Relaxed structures: ErSi on BeTe(001)

The contact is strained to fit the semiconductor's face, in one or more orientations, and the learned potential PET-MAD chose the terminations. DFT then relaxed each cell, with the semiconductor's middle held.

A periodic cell with two interfaces (Be32Er26Si24Te38), relaxed in r2SCAN:
120
Lattice="8.0047 0 0 0 8.0047 0 -3.9885 -4.0008 42.3967" pbc="T T T"
Te 0 2.001 0
Te 4.002 2.001 0
Te 0 6.003 0
Te 4.002 6.003 0
Be 2.001 2.001 1.415
Be 6.003 2.001 1.415
Be 2.001 6.004 1.415
Be 6.003 6.004 1.415
Te 2.001 0 2.83
Te 6.004 0 2.83
Te 2.001 4.002 2.83
Te 6.004 4.002 2.83
Be 0 0 4.245
Be 4.002 0 4.245
Be 0 4.002 4.245
Be 4.002 4.002 4.245
Te -0.001 2.001 5.664
Te 4.001 2.001 5.664
Te -0.001 6.003 5.664
Te 4.001 6.003 5.664
Be 2 2 7.104
Be 6.002 2 7.104
Be 2 6.003 7.104
Be 6.002 6.002 7.104
Te 1.999 -0.001 8.517
Te 6.002 -0.001 8.517
Te 1.999 4.001 8.517
Te 6.002 4.001 8.517
Be -0.002 -0.001 9.957
Be 4 -0.001 9.957
Be -0.002 4.002 9.957
Be 4 4.002 9.957
Te -0.002 2 11.362
Te 4 2 11.362
Te -0.002 6.003 11.362
Te 4 6.003 11.362
Er 1.999 2.001 13.679
Er 6.001 2.001 13.678
Er 1.999 6.003 13.679
Er 6.001 6.003 13.678
Si -0.005 0 14.651
Si 4.002 0 14.651
Si -0.005 4.002 14.651
Si 4.002 4.002 14.651
Si 1.998 0 16.149
Si 6.001 0 16.148
Si 1.998 4.002 16.149
Si 6.001 4.002 16.148
Er 0.002 2.001 16.827
Er 3.995 2.001 16.827
Er 0.002 6.003 16.827
Er 3.995 6.003 16.827
Er 1.998 0 19.139
Er 6 0 19.123
Er 1.998 4.002 19.139
Er 6 4.002 19.123
Si -0.008 2.001 19.775
Si 4.003 2.001 19.776
Si -0.008 6.003 19.775
Si 4.003 6.003 19.776
Si -2.006 -2.002 21.38
Si 1.999 -2.002 21.445
Si -2.006 2.001 21.38
Si 1.999 2.001 21.445
Er 0.018 0 22.091
Er 3.977 0 22.098
Er 0.018 4.002 22.091
Er 3.977 4.002 22.098
Er -2.006 -2.002 24.269
Er -2.006 2.001 24.269
Er 2.002 -2.001 24.425
Er 2.002 2.001 24.425
Si 0.04 0 25.011
Si 3.955 0 25.032
Si 0.04 4.002 25.011
Si 3.955 4.002 25.032
Si -1.995 0 26.235
Si -1.995 4.002 26.235
Si 2.025 0 26.927
Si 2.025 4.002 26.927
Er -0.03 -2.001 27.343
Er -0.03 2.001 27.343
Er 4.066 -2.001 27.368
Er 4.066 2.001 27.368
Te -1.97 0 28.788
Te -1.97 4.002 28.788
Er 2.01 0.001 29.776
Er 2.01 4.003 29.776
Te 0.123 -2 31.038
Te 3.911 -2 31.023
Te 0.123 2.002 31.038
Te 3.911 2.002 31.023
Be -1.987 -1.999 32.395
Be -1.987 2.003 32.395
Be 2.02 -2 32.572
Be 2.02 2.002 32.572
Te -1.989 0.002 33.812
Te -1.989 4.004 33.812
Te 2.021 0.001 33.961
Te 2.021 4.003 33.961
Be -0.005 0.001 35.314
Be 4.039 0.001 35.32
Be -0.005 4.004 35.314
Be 4.039 4.004 35.32
Te -0.002 -2 36.719
Te 4.034 -2 36.723
Te -0.002 2.003 36.719
Te 4.034 2.003 36.723
Be -1.987 -2 38.152
Be 2.015 -2 38.152
Be -1.987 2.003 38.152
Be 2.015 2.003 38.152
Te -1.987 0.002 39.567
Te 2.015 0.002 39.567
Te -1.987 4.004 39.567
Te 2.015 4.004 39.567
Be 0.014 0.002 40.982
Be 4.016 0.002 40.982
Be 0.014 4.004 40.982
Be 4.016 4.004 40.982

A periodic cell with two interfaces (Be32Er20Si16Te38), relaxed in r2SCAN:
106
Lattice="8.0047 0 0 0 8.0047 0 1.9853 -2.4179 38.588" pbc="T T T"
Te 0 2.001 0
Te 4.002 2.001 0
Te 0 6.003 0
Te 4.002 6.003 0
Be 2.001 2.001 1.415
Be 6.004 2.001 1.415
Be 2.001 6.003 1.415
Be 6.004 6.003 1.415
Te 2.001 0 2.83
Te 6.003 0 2.83
Te 2.001 4.002 2.83
Te 6.003 4.002 2.83
Be 4.002 0 4.245
Be 8.005 0 4.245
Be 4.002 4.002 4.245
Be 8.005 4.002 4.245
Te 4.002 1.999 5.681
Te 8.005 1.999 5.681
Te 4.002 6.007 5.655
Te 8.005 6.007 5.655
Be 2.001 1.992 7.113
Be 6.003 1.992 7.113
Be 2.001 6.014 7.07
Be 6.003 6.014 7.07
Te 2.001 -0.029 8.529
Te 6.003 -0.029 8.529
Te 2 4.034 8.495
Te 6.003 4.034 8.495
Be 4.002 -0.027 9.944
Be 8.004 -0.027 9.944
Be 4.001 3.959 9.913
Be 8.003 3.959 9.913
Te 4 1.987 11.313
Te 8.003 1.987 11.313
Te 4.001 5.979 11.492
Te 8.003 5.979 11.492
Er 1.999 3.803 12.703
Er 6.001 3.803 12.703
Er 3.999 6.623 14.559
Er 8.002 6.623 14.559
Te 1.996 1.137 14.788
Te 5.999 1.136 14.788
Si 3.999 3.817 14.754
Si 8.002 3.817 14.754
Er 1.998 4.317 16.647
Er 6 4.317 16.647
Si 1.998 -0.832 16.665
Si 6.001 -0.832 16.665
Er 3.998 1.323 17.13
Er 8.001 1.323 17.13
Si 3.999 6.305 17.646
Si 8.001 6.305 17.646
Si 1.997 2.473 18.975
Si 5.999 2.474 18.975
Er 1.997 -0.501 19.472
Er 6 -0.501 19.472
Er 3.998 4.44 19.863
Er 8 4.44 19.863
Si 3.998 1.503 20.237
Si 8.001 1.503 20.237
Si 1.997 5.54 21.707
Si 5.999 5.54 21.707
Er 1.997 2.58 22.1
Er 5.999 2.58 22.1
Er 3.998 -0.458 22.435
Er 8 -0.458 22.435
Si 3.998 4.589 23.008
Si 8 4.589 23.008
Si 1.996 0.59 24.005
Si 5.999 0.59 24.005
Er 1.996 5.791 24.778
Er 5.999 5.791 24.778
Er 3.997 1.47 25.713
Er 7.999 1.47 25.713
Te 1.992 3.617 27.082
Te 5.995 3.617 27.082
Te 1.991 -0.449 27.332
Te 5.993 -0.449 27.332
Be 3.993 3.592 28.593
Be 7.995 3.592 28.593
Be 3.992 -0.412 28.765
Be 7.994 -0.412 28.765
Te 3.99 1.625 30.087
Te 7.993 1.625 30.086
Te 3.99 5.551 30.087
Te 7.993 5.551 30.087
Be 1.989 1.603 31.509
Be 5.991 1.603 31.509
Be 1.989 5.566 31.503
Be 5.991 5.566 31.503
Te 1.986 -0.419 32.91
Te 5.988 -0.419 32.91
Te 1.986 3.586 32.936
Te 5.988 3.586 32.936
Be 3.986 -0.417 34.343
Be 7.989 -0.417 34.343
Be 3.986 3.586 34.343
Be 7.989 3.586 34.343
Te 3.986 1.584 35.758
Te 7.989 1.584 35.758
Te 3.986 5.587 35.758
Te 7.989 5.587 35.758
Be 1.985 1.584 37.173
Be 5.988 1.584 37.173
Be 1.985 5.587 37.173
Be 5.988 5.587 37.173

A periodic cell with two interfaces (Be32Er24Si18Te39), relaxed in r2SCAN:
113
Lattice="4.0024 4.0024 0 -8.0047 8.0047 0 -0.7722 3.4099 40.9892" pbc="T T T"
Te 0 2.001 0
Te -4.002 6.003 0
Te 0 6.003 0
Te -4.002 10.006 0
Be -2.001 6.003 1.415
Be 2.001 6.004 1.415
Be -6.004 10.006 1.415
Be -2.001 10.006 1.415
Te -2.001 4.002 2.83
Te 2.001 4.002 2.83
Te -6.003 8.005 2.83
Te -2.001 8.005 2.83
Be 0 4.002 4.245
Be -4.002 8.005 4.245
Be 0 8.005 4.245
Be -4.002 12.007 4.245
Te 0 2.001 5.615
Te -0.084 6.035 5.679
Te -3.918 9.975 5.679
Te -4.001 6.004 5.762
Be 1.961 6.057 6.94
Be -5.963 9.953 6.939
Be -2.033 6.107 7.255
Be -1.969 9.904 7.255
Te 2.003 4.002 8.225
Te -2.053 3.954 8.494
Te -5.951 8.056 8.494
Te -2 8.006 8.975
Be 0.033 4.094 9.53
Be -4.033 11.917 9.534
Be 0.32 7.683 10.311
Be -4.318 8.327 10.309
Te 0.474 5.506 11.254
Te -4.467 10.505 11.259
Te -0.004 1.993 12.594
Te -2.844 4.612 12.596
Te -5.16 7.384 12.586
Er 1.989 3.991 13.634
Er -0.773 6.586 13.784
Er -3.238 9.398 13.794
Er -1.331 3.325 14.927
Er -6.62 8.718 14.921
Er -3.987 6.023 14.969
Si 0.751 5.403 15.9
Si -4.569 10.808 15.898
Si -1.898 8.084 15.951
Si 1.046 3.036 16.549
Si -1.65 5.678 16.581
Si -4.273 8.408 16.563
Er 3.097 5.105 17.677
Er 0.423 7.745 17.691
Er -2.226 10.45 17.673
Er -0.174 4.483 18.787
Er -2.85 7.154 18.795
Er -5.513 9.833 18.783
Si 1.891 6.559 19.908
Si -0.78 9.225 19.915
Si -3.439 11.898 19.897
Si -0.51 6.823 20.502
Si -3.174 9.498 20.494
Si -5.838 12.17 20.487
Er -2.438 4.896 21.615
Er -5.105 7.569 21.61
Er -7.769 10.237 21.598
Er 0.969 5.614 22.709
Er -1.722 8.284 22.732
Er -4.391 10.969 22.706
Si -0.978 3.668 23.799
Si -3.678 6.328 23.813
Si -6.336 9.02 23.797
Si 0.664 7.944 24.499
Si -2.067 10.665 24.5
Si -4.685 13.322 24.532
Er -1.286 6.018 25.388
Er -3.991 8.71 25.393
Er -6.618 11.385 25.415
Er -0.64 9.373 26.679
Er 2.096 6.765 26.832
Er -3.272 12.086 26.837
Te 0.085 4.753 27.692
Te -2.634 7.362 27.652
Te -5.269 10.067 27.698
Te 0.569 8.108 29.172
Te -1.87 10.719 29.246
Te -4.649 13.289 29.556
Be -3.517 6.427 29.811
Be 1.77 6.682 30.532
Be -2.686 9.668 31.197
Be -7.213 9.536 31.416
Te -2.834 7.461 32.076
Te -6.791 11.551 32.504
Te 1.355 7.572 32.639
Te -2.861 11.513 32.654
Be -4.722 7.437 33.828
Be -0.721 7.36 33.781
Be -0.705 3.387 33.988
Be -4.903 11.401 34
Te -0.778 9.402 35.249
Te -0.776 5.437 35.34
Te -4.76 9.378 35.34
Te -4.777 13.403 35.398
Be -2.773 5.411 36.744
Be 1.229 5.411 36.744
Be -6.776 9.413 36.744
Be -2.773 9.413 36.744
Te -2.773 7.412 38.159
Te 1.229 7.412 38.159
Te -6.776 11.415 38.159
Te -2.773 11.415 38.159
Be -0.772 3.41 39.574
Be -4.775 7.412 39.574
Be -0.772 7.412 39.574
Be -4.775 11.415 39.574

A periodic cell with two interfaces (Be40Er30Si24Te45), relaxed in r2SCAN:
139
Lattice="4.0024 8.0047 0 -8.0047 4.0024 0 -1.9446 -3.6202 39.7248" pbc="T T T"
Te -4.002 2.001 0
Te 0 2.001 0
Te -4.002 6.003 0
Te 0 6.003 0
Te -4.002 10.006 0
Be -2.001 2.001 1.415
Be -6.004 6.003 1.415
Be -2.001 6.003 1.415
Be 2.001 6.003 1.415
Be -2.001 10.006 1.415
Te -6.003 4.002 2.83
Te -2.001 4.002 2.83
Te -6.003 8.005 2.83
Te -2.001 8.005 2.83
Te 2.001 8.005 2.83
Be -8.005 4.002 4.245
Be -4.002 4.002 4.245
Be 0 4.002 4.245
Be -4.002 8.005 4.245
Be 0 8.005 4.245
Te -4.005 2.002 5.679
Te -0.012 2.002 5.675
Te -4.022 6.007 5.662
Te -0.004 6.005 5.652
Te -4.005 10.004 5.669
Be -2.011 6.011 7.049
Be -2.008 1.997 7.108
Be -6.02 6.018 7.095
Be 1.987 5.997 7.075
Be -2.008 10.007 7.096
Te -6.026 4.017 8.52
Te -2.02 4.039 8.489
Te 1.973 4.023 8.517
Te -2.009 7.981 8.49
Te 1.994 7.969 8.527
Be -4.006 4.051 9.911
Be -0.045 4.056 9.921
Be -4.011 8.009 9.906
Be -0.027 7.964 9.921
Be -8.016 3.97 9.959
Te -3.997 2.002 11.271
Te -4.157 6.042 11.338
Te -0.235 2.037 11.362
Te -3.811 9.961 11.41
Te 0.036 6.002 11.49
Er -2.428 7.263 13.523
Er -2.455 0.682 13.562
Er -6.372 5.957 13.627
Er -5.492 2.716 13.73
Er -1.318 4.096 13.686
Er 2.46 5.432 13.756
Si -7.956 3.631 14.848
Si -3.853 4.899 14.867
Si 0.049 6.322 14.966
Si -4.677 0.575 15.462
Si -0.66 1.876 15.508
Si -4.613 7.224 15.473
Er -3.165 2.74 16.636
Er 0.839 4.066 16.612
Er -3.187 9.434 16.645
Er -2.106 -0.506 16.839
Er -6.07 4.818 16.817
Er -2.089 6.167 16.85
Si -4.622 0.408 18.007
Si -0.604 1.722 18.001
Si -4.606 7.053 18.013
Si -5.36 2.632 18.628
Si -1.354 3.963 18.612
Si -5.361 9.297 18.611
Er -7.882 3.509 19.79
Er -3.875 4.853 19.8
Er 0.126 6.19 19.792
Er -2.785 1.587 19.903
Er 1.212 2.92 19.895
Er -2.787 8.258 19.9
Si -5.306 2.475 21.096
Si -1.305 3.81 21.092
Si -5.308 9.137 21.086
Si -2.044 -0.629 21.705
Si -6.066 4.715 21.689
Si -2.058 6.065 21.693
Er -4.559 0.287 22.869
Er -0.581 1.606 22.86
Er -4.61 6.953 22.888
Er -7.498 2.341 23.059
Er -3.481 3.708 23.08
Er 0.514 5.043 23.078
Si -1.962 -0.78 24.199
Si -6.054 4.588 24.186
Si -1.991 5.935 24.154
Si 1.177 2.794 24.819
Si -2.773 8.149 24.844
Si -2.697 1.45 24.85
Er -5.215 2.338 25.717
Er -1.282 3.751 25.97
Er -5.311 8.886 25.959
Er -4.17 -0.844 26.097
Er -4.158 5.762 26.072
Er -0.228 0.462 26.296
Te -1.918 -1.464 28.341
Te -1.909 6.124 28.305
Te -5.882 6.543 28.362
Te -1.774 2.264 28.475
Te -5.956 2.415 28.464
Be -3.881 2.377 29.795
Be -3.935 6.36 29.793
Be 0.07 6.366 29.792
Be -7.921 2.418 29.864
Be 0.148 2.428 29.874
Te -7.914 0.376 31.214
Te -3.939 0.37 31.206
Te -3.899 4.375 31.224
Te -7.894 4.404 31.272
Te 0.119 4.415 31.261
Be -5.926 0.386 32.643
Be -1.928 0.387 32.642
Be -1.913 4.398 32.648
Be -5.898 4.373 32.665
Be -5.898 8.39 32.662
Te -1.93 -1.612 34.065
Te -5.934 2.376 34.07
Te -1.94 2.389 34.059
Te -5.933 6.384 34.068
Te -1.939 6.392 34.064
Be -3.946 -1.619 35.48
Be -7.948 2.383 35.48
Be -3.946 2.383 35.48
Be 0.057 2.383 35.48
Be -3.946 6.386 35.48
Te -7.948 0.382 36.895
Te -3.946 0.382 36.895
Te 0.057 0.382 36.895
Te -3.946 4.384 36.895
Te 0.057 4.384 36.895
Be -5.947 0.382 38.31
Be -1.945 0.382 38.31
Be -5.947 4.384 38.31
Be -1.945 4.384 38.31
Be 2.058 4.384 38.31
